Relaxed surfaces of BiAs3O6 (Pc)

Miller indices refer to the conventional cell with roughly a = 4.6 Å, b = 12.9 Å, c = 6.8 Å, beta = 126.2°. A slab's termination, or an adsorbate's site, needn't be the most stable one. Unless it was free, the lattice is the bulk crystal's, which may come from another functional.

A (010) slab (6 As, 2 Bi and 12 O atoms), relaxed in r2SCAN with the first 9 atoms held:
20
Lattice="4.5534 0 0 0.506 5.387 0 0 0 25.1183" pbc="T T F"
O 0.931 2.94 10.519
As 2.637 3.483 10.465
As 0.367 1.334 11.091
O 3.213 1.879 11.1
As 4.787 4.117 13.62
O 1.955 3.718 13.662
O 4.367 2.515 14.295
Bi 2.341 1.736 14.424
O 4.674 5.132 15.097
As 2.879 3.995 7.226
O 1.175 4.532 7.27
O 2.947 0.231 7.755
As 0.103 0.752 7.863
O 2.95 3.064 8.738
O 0.379 0.372 9.599
O 2.126 2.433 16.411
Bi 4.879 4.444 17.08
O 2.357 5.207 17.248
O 4.003 1.047 17.797
As 2.283 1.432 17.896

A (10-2) slab (24 As, 8 Bi and 48 O atoms), relaxed in r2SCAN with the first 28 atoms held:
80
Lattice="7.3904 0 0 0 13.178 0 0 0 27.8775" pbc="T T F"
O 2.991 4.654 11.711
O 6.687 8.524 11.711
O 4.245 1.459 12.116
O 0.549 11.719 12.116
O 5.32 5.235 12.64
O 1.624 7.943 12.64
O 6.588 2.092 12.854
O 2.893 11.087 12.854
As 3.763 4.663 13.329
As 0.068 8.515 13.329
As 6.883 5.289 13.513
As 3.188 7.889 13.513
O 2.09 0.657 13.868
O 5.785 12.521 13.868
O 3.087 6.156 14.009
O 6.782 7.022 14.009
Bi 5.407 1.33 14.492
Bi 1.712 11.848 14.492
As 1.427 2.134 14.644
As 5.122 11.044 14.644
O 6.109 4.654 15.03
O 2.414 8.524 15.03
O 7.362 1.459 15.435
O 3.667 11.719 15.435
O 1.046 5.235 15.959
O 4.742 7.943 15.959
O 2.315 2.092 16.173
O 6.01 11.087 16.173
O 3.353 0.375 7.393
O 7.048 12.803 7.393
As 2.805 1.917 7.914
As 6.5 11.261 7.914
Bi 6.632 1.61 8.325
Bi 2.937 11.568 8.325
O 1.299 1.403 8.84
O 7.053 3.812 8.8
O 3.357 9.366 8.8
O 4.994 11.775 8.84
O 1.968 5.113 9.337
O 5.663 8.065 9.337
O 3.65 1.976 9.513
O 7.345 11.202 9.513
As 3.547 5.414 10.102
As 7.242 7.764 10.102
As 0.485 4.466 10.163
As 4.18 8.713 10.163
O 6.39 0.864 10.436
O 2.694 12.314 10.436
O 7.006 6.036 10.499
O 3.311 7.142 10.499
Bi 2.336 1.282 11.03
Bi 6.031 11.896 11.03
As 5.63 2.295 11.388
As 1.935 10.883 11.388
As 6.901 4.56 16.617
As 3.206 8.618 16.617
As 2.48 5.481 17.009
As 6.175 7.697 17.009
O 6.046 5.949 17.261
O 2.35 7.229 17.261
O 5.477 0.83 17.677
O 1.782 12.348 17.677
Bi 1.292 1.26 17.862
Bi 4.987 11.918 17.862
As 4.544 2.351 17.974
As 0.849 10.828 17.974
O 1.467 5.218 18.509
O 5.162 7.96 18.509
O 3.165 1.662 18.823
O 6.86 11.516 18.823
O 5.462 3.074 19.427
O 1.767 10.104 19.427
O 3.688 5.126 19.706
O 7.383 8.052 19.706
As 2.034 5.669 20.131
O 6.186 5.741 20.082
O 2.491 7.437 20.082
As 5.73 7.509 20.131
As 5.077 4.392 20.563
As 1.382 8.786 20.563

A (011) slab (18 As, 6 Bi and 36 O atoms), relaxed in r2SCAN with the first 25 atoms held:
60
Lattice="4.5534 0 0 0.506 14.2366 0 0 0 29.5382" pbc="T T F"
O 0.931 5.958 11.854
O 1.19 9.62 12.12
Bi 2.341 1.888 12.216
As 2.637 6.214 12.335
O 4.367 2.302 12.889
O 4.485 12.688 12.853
As 2.763 12.8 13.239
O 3.46 9.484 13.322
O 2.145 0.314 13.619
O 1.955 3.343 13.763
As 0.614 9.639 13.845
As 0.233 3.534 14.117
O 0.907 7.879 14.118
O 0.121 2.55 15.615
As 0.873 6.86 15.57
Bi 0.317 0.445 15.716
O 3.719 7.057 16.078
O 3.436 9.699 16.283
O 2.343 0.621 16.486
As 3.403 11.444 16.606
O 1.437 7.997 16.84
O 1.696 11.659 17.107
Bi 2.847 3.927 17.203
As 3.143 8.252 17.322
O 4.485 0.49 17.839
O 3.165 10.646 6.506
Bi 2.519 12.934 7.271
As 2.133 9.92 7.611
O 4.495 13.411 7.948
O 3.27 8.46 8.44
O 1.58 0.327 8.636
As 4.433 0.774 8.736
O 2.128 11.358 8.718
O 4.639 6.318 9.246
As 4.454 8.051 9.564
O 4.172 0.338 10.439
As 0.315 5.007 10.444
Bi 4.878 12.484 10.768
O 3.208 5.025 11.101
O 3.002 7.726 11.215
O 2.357 12.746 11.482
As 2.886 9.534 11.662
O 0.307 4.351 17.825
As 2.756 0.604 18.24
O 3.963 11.58 18.274
O 2.692 2.333 18.557
O 2.445 5.321 18.736
As 1.093 11.967 18.823
As 0.748 5.336 19.312
O 1.397 10.364 19.536
Bi 0.713 2.034 20.555
O 0.73 4.133 20.586
O 3.975 10.905 21.239
O 3.232 1.95 21.345
As 1.051 10.163 21.301
O 3.422 13.584 21.736
O 1.673 11.661 22.049
As 3.37 12.028 22.544
O 1.119 1.345 22.552
As 2.818 0.967 22.747

A (100) slab (36 As, 12 Bi and 72 O atoms), relaxed in r2SCAN with the first 44 atoms held:
120
Lattice="13.4762 0 0 0 13.178 0 0 0 25.3813" pbc="T T F"
As 4.215 4.663 10.87
As 10.953 4.663 10.87
As 0.846 8.515 10.87
As 7.584 8.515 10.87
O 5.492 1.459 11.137
O 12.23 1.459 11.137
O 2.123 11.719 11.137
O 8.861 11.719 11.137
O 5.161 5.235 12.285
O 11.899 5.235 12.285
O 1.791 7.943 12.285
O 8.53 7.943 12.285
As 6.521 2.134 12.435
As 13.259 2.134 12.435
As 3.152 11.044 12.435
As 9.89 11.044 12.435
Bi 3.351 1.33 12.689
Bi 10.089 1.33 12.689
Bi 6.72 11.848 12.689
Bi 13.458 11.848 12.689
O 0.661 0.657 12.955
O 7.399 0.657 12.955
O 4.03 12.521 12.955
O 10.768 12.521 12.955
O 2.941 4.654 13.473
O 9.679 4.654 13.473
O 6.31 8.524 13.473
O 13.048 8.524 13.473
O 5.167 2.092 13.571
O 11.905 2.092 13.571
O 1.798 11.087 13.571
O 8.536 11.087 13.571
As 4.569 5.289 13.976
As 11.307 5.289 13.976
O 0.693 6.156 13.961
O 7.431 6.156 13.961
O 4.062 7.022 13.961
O 10.8 7.022 13.961
As 1.2 7.889 13.976
As 7.938 7.889 13.976
As 1.48 4.663 14.511
As 8.218 4.663 14.511
As 4.849 8.515 14.511
As 11.587 8.515 14.511
O 6.551 3.668 7.353
O 13.289 3.668 7.353
O 3.458 12.952 7.572
O 10.196 12.952 7.572
As 1.38 2.852 7.797
As 8.118 2.852 7.797
As 4.617 11.646 7.767
As 11.355 11.646 7.767
As 3.152 8.873 8.329
As 9.89 8.873 8.329
O 0.662 1.464 8.558
O 7.4 1.464 8.558
As 6.64 4.953 8.645
As 13.378 4.953 8.645
O 3.369 10.623 8.728
O 10.107 10.623 8.728
O 4.738 8.401 8.97
O 11.476 8.401 8.97
Bi 4.944 1.39 9.071
Bi 11.682 1.39 9.071
O 1.421 4.115 9.13
O 8.159 4.115 9.13
O 5.502 12.436 9.072
O 12.24 12.436 9.072
Bi 1.867 12.77 9.166
Bi 8.605 12.77 9.166
O 2.182 8.272 9.705
O 8.92 8.272 9.705
O 5.575 4.081 9.833
O 12.314 4.081 9.833
O 3.078 0.997 10.111
O 9.816 0.997 10.111
O 4.034 6.212 10.071
O 10.772 6.212 10.071
O 6.537 7.133 10.47
O 13.275 7.133 10.47
As 4.799 7.706 10.637
As 11.537 7.706 10.637
O 6.264 11.668 14.798
O 13.002 11.668 14.798
O 2.8 1.334 14.931
O 9.538 1.334 14.931
Bi 0.921 0.996 15.993
Bi 7.659 0.996 15.993
O 2.297 5.175 15.999
O 9.035 5.175 15.999
O 5.666 8.03 15.978
O 12.404 8.03 15.978
As 0.65 10.809 16.012
As 7.388 10.809 16.012
Bi 4.252 11.494 16.109
Bi 10.99 11.494 16.109
As 3.811 1.846 16.429
As 10.549 1.846 16.429
O 1.614 12.251 16.44
O 8.352 12.251 16.44
O 4.658 0.355 16.784
O 11.396 0.355 16.784
O 1.299 7.544 17.063
O 8.037 7.544 17.063
O 6.438 5.112 17.211
O 13.176 5.112 17.211
O 3.811 9.547 17.241
O 10.549 9.547 17.241
O 6.071 10.956 17.17
O 12.809 10.956 17.17
O 2.323 1.721 17.383
O 9.061 1.721 17.383
As 1.558 6.016 17.535
As 8.296 6.016 17.535
As 5.197 8.622 17.656
As 11.935 8.622 17.656
As 4.855 5.206 17.766
As 11.593 5.206 17.766
O 4.366 6.824 17.955
O 11.104 6.824 17.955

A (001) slab (12 As, 4 Bi and 24 O atoms), relaxed in r2SCAN with the first 18 atoms held:
40
Lattice="4.5534 0 0 0 13.178 0 0 0 27.2971" pbc="T T F"
Bi 2.341 1.33 11.284
O 3.213 4.654 11.427
O 2.145 12.521 11.987
O 4.367 1.459 12.063
O 0.931 5.235 12.488
O 2.93 7.022 12.617
As 2.637 5.289 13.031
O 1.955 2.092 13.266
As 2.897 8.515 13.576
As 0.233 2.134 13.666
Bi 0.317 11.848 13.978
O 1.19 8.524 14.121
O 0.121 0.657 14.68
O 2.343 11.719 14.757
O 3.46 7.943 15.182
O 0.907 6.156 15.311
As 0.614 7.889 15.724
O 4.485 11.087 15.96
O 2.177 6.755 7.658
As 2.413 8.269 8.154
Bi 0.006 10.869 8.667
O 0.626 8.834 8.971
O 1.879 11.581 9.36
O 0.282 6.337 10.009
O 2.889 8.215 9.975
As 4.523 7.978 10.581
O 4.032 11.132 10.649
As 0.35 4.781 10.85
As 2.286 11.024 11.064
As 2.764 11.011 16.398
As 0.628 4.832 16.483
O 3.471 5.156 16.884
Bi 3.182 1.224 17.342
O 2.723 12.38 17.465
O 0.741 1.767 17.975
O 1.182 5.717 17.953
As 2.801 5.297 18.578
O 2.54 3.575 18.77
O 2.767 1.162 19.438
As 1.418 2.243 19.551

A (102) slab (42 As, 14 Bi and 84 O atoms), relaxed in r2SCAN with the first 54 atoms held:
140
Lattice="13.178 0 0 0 14.2146 0 0 0 26.5428" pbc="T T F"
O 4.654 5.155 11.144
O 8.524 12.263 11.144
O 5.235 2.641 11.261
O 12.521 3.954 11.257
As 4.663 6.942 11.287
O 7.943 9.748 11.261
O 0.657 11.062 11.257
As 8.515 14.049 11.287
As 2.134 1.549 12.087
O 7.022 4.442 12.138
As 11.044 8.656 12.087
O 6.156 11.55 12.138
O 1.459 5.981 12.17
O 11.719 13.089 12.17
Bi 11.848 1.508 12.407
O 2.092 3.294 12.369
As 5.289 4.014 12.41
Bi 1.33 8.616 12.407
O 11.087 10.401 12.369
As 7.889 11.122 12.41
O 8.524 2.262 12.87
O 4.654 9.369 12.87
O 0.657 1.061 12.983
As 8.515 4.048 13.013
O 5.235 6.854 12.987
O 12.521 8.168 12.983
As 4.663 11.155 13.013
O 7.943 13.962 12.987
As 2.134 5.763 13.812
As 11.044 12.87 13.812
O 6.156 1.549 13.864
O 11.719 3.088 13.896
O 7.022 8.656 13.864
O 1.459 10.195 13.896
O 11.087 0.4 14.095
As 7.889 1.121 14.136
Bi 11.848 5.722 14.133
O 2.092 7.507 14.095
As 5.289 8.228 14.136
Bi 1.33 12.83 14.133
O 8.524 6.476 14.596
O 4.654 13.583 14.596
As 4.663 1.155 14.739
O 7.943 3.961 14.713
O 0.657 5.274 14.708
As 8.515 8.262 14.739
O 5.235 11.068 14.713
O 12.521 12.382 14.708
As 11.044 2.869 15.538
As 2.134 9.976 15.538
O 1.459 0.194 15.621
O 6.156 5.763 15.59
O 11.719 7.302 15.621
O 7.022 12.87 15.59
Bi 12.478 3.309 7.024
Bi 0.7 10.416 7.024
O 7.871 1.15 7.178
O 5.307 8.257 7.178
O 8.26 3.871 7.402
O 4.918 10.978 7.402
O 11.074 1.765 7.566
O 2.104 8.873 7.566
O 0.906 2.383 7.739
O 12.272 9.49 7.739
As 6.996 4.871 8.079
As 6.182 11.978 8.079
As 8.272 2.22 8.322
As 4.906 9.327 8.322
As 11.007 0.264 8.386
As 2.171 7.371 8.386
O 12.104 4.583 8.628
O 1.074 11.69 8.628
Bi 1.501 0.497 8.808
Bi 11.677 7.604 8.808
O 6.374 3.274 8.891
O 6.804 10.381 8.891
O 12.537 0.002 9.097
O 0.641 7.109 9.097
O 4.771 1.041 9.282
O 8.408 8.148 9.282
O 7.991 5.524 9.416
O 5.187 12.632 9.416
As 4.75 2.8 9.562
As 8.428 9.908 9.562
As 11.169 4.485 10.201
As 2.009 11.592 10.201
O 7.064 0.193 10.324
O 6.114 7.3 10.324
O 1.454 1.827 10.423
O 11.724 8.934 10.423
O 11.226 6.195 10.481
As 7.855 6.91 10.535
O 1.952 13.302 10.481
As 5.323 14.017 10.535
Bi 1.342 4.404 10.738
Bi 11.836 11.511 10.738
Bi 1.315 2.781 15.832
O 11.116 4.618 15.782
Bi 11.863 9.889 15.832
O 2.062 11.725 15.782
As 7.872 5.355 15.876
As 5.306 12.463 15.876
O 5.365 1.043 16.379
O 12.508 2.305 16.366
O 7.813 8.15 16.379
O 0.67 9.413 16.366
As 4.928 6.125 16.894
As 8.25 13.232 16.894
O 4.105 4.551 16.95
O 9.073 11.659 16.95
O 1.47 4.375 17.267
Bi 1.603 7.067 17.283
O 11.708 11.483 17.267
Bi 11.575 14.174 17.283
As 1.881 0.009 17.404
As 11.297 7.116 17.404
O 2.183 1.749 17.464
O 7.666 1.913 17.455
O 10.995 8.856 17.464
O 5.512 9.02 17.455
As 5.902 2.135 17.746
As 7.276 9.242 17.746
O 10.332 1.603 18.109
O 2.846 8.711 18.109
O 12.889 7.029 18.159
O 0.289 14.136 18.159
O 6.01 5.85 18.293
O 7.168 12.957 18.293
As 2.857 4.327 18.367
As 10.321 11.434 18.367
As 8.897 2.164 18.841
O 2.671 5.998 18.814
As 4.281 9.272 18.841
O 10.507 13.105 18.814
O 5.685 0.93 19.03
O 7.493 8.037 19.03
As 6.32 6.873 19.742
As 6.858 13.981 19.742
O 8.315 0.759 19.824
O 4.863 7.867 19.824

A (111) slab (30 As, 10 Bi and 60 O atoms), relaxed in r2SCAN with the first 40 atoms held:
100
Lattice="10.1487 0 0 3.859 13.3979 0 0 0 27.9659" pbc="T T F"
As 9.706 11.083 11.703
O 3.336 0.504 11.805
O 1.031 1.956 11.843
As 7.401 4.566 11.868
As 7.331 7.846 11.86
O 8.497 1.286 11.985
O 8.035 11.021 12.277
Bi 5.941 1.037 12.632
As 10.476 5.072 12.58
O 5.352 11.596 12.647
O 10.008 6.811 12.7
O 10.339 12.391 12.756
O 4.631 7.71 12.904
O 12.282 8.225 13.316
Bi 12.945 11.6 13.341
O 7.776 4.828 13.604
As 8.992 1.666 13.662
O 3.004 5.742 13.733
O 5.278 4.201 13.806
As 10.546 8.136 13.752
As 5.847 10.647 14.08
O 9.625 0.068 14.182
O 7.321 1.52 14.22
As 3.542 4.13 14.245
As 3.472 7.41 14.237
O 4.638 0.85 14.362
O 4.176 10.585 14.654
Bi 2.082 0.601 15.009
As 6.617 4.636 14.957
O 11.642 11.16 15.024
O 6.149 6.375 15.078
O 6.48 11.955 15.134
O 10.92 7.274 15.281
O 8.423 7.789 15.693
Bi 9.086 11.164 15.718
As 5.133 1.23 16.039
O 3.917 4.392 15.981
O 9.294 5.306 16.11
As 6.687 7.7 16.129
O 1.419 3.765 16.184
O 5.838 1.658 7.385
Bi 3.496 1.796 7.873
O 8.88 0.044 8.372
Bi 9.984 12.945 8.506
O 7.849 13.303 8.489
As 6.347 2.639 8.771
O 2.652 5.352 8.913
O 10.222 9.423 8.924
As 13.545 12.037 8.916
As 9.238 7.952 9.061
O 4.66 3.008 9.207
As 11.12 5.238 9.501
O 10.69 6.974 9.498
O 2.115 1.781 9.585
O 12.031 11.249 9.677
O 6.601 1.197 9.814
As 11.834 9.461 9.824
As 4.149 5.654 9.857
Bi 9.762 1.499 10.212
O 9.171 12.066 10.347
O 3.639 7.297 10.367
O 4.053 12.836 10.401
O 8.616 8.309 10.705
O 6.016 8.616 10.893
Bi 6.743 12.062 10.879
O 11.617 5.16 11.224
As 2.669 2.116 11.26
O 6.934 6.172 11.29
O 9.132 4.616 11.445
As 4.287 8.605 11.354
As 12.087 10.091 16.404
O 3.439 1.101 16.59
As 9.822 3.7 16.556
As 9.771 7.019 16.609
O 9.625 13.022 16.572
O 0.703 0.368 16.705
Bi 12.481 13.396 16.852
O 10.432 10.106 17.002
As 2.778 4.116 17.33
O 7.608 10.326 17.325
O 12.859 11.399 17.377
Bi 5.389 10.874 17.508
O 2.173 5.802 17.603
O 7.252 7.451 17.852
O 7.392 4.457 18.09
O 4.657 6.705 18.05
O 10.02 3.909 18.394
As 1.018 0.672 18.542
As 2.944 7.113 18.503
As 7.594 9.065 18.717
O 9.42 0.508 18.758
O 5.533 12.467 18.842
O 5.933 9.493 19.062
As 6.441 3.333 19.182
As 8.735 4.719 19.242
O 5.202 4.477 19.641
As 5.196 6.312 19.743
O 9.144 6.163 19.805
O 3.432 6.41 20.104
O 7.867 3.642 20.327
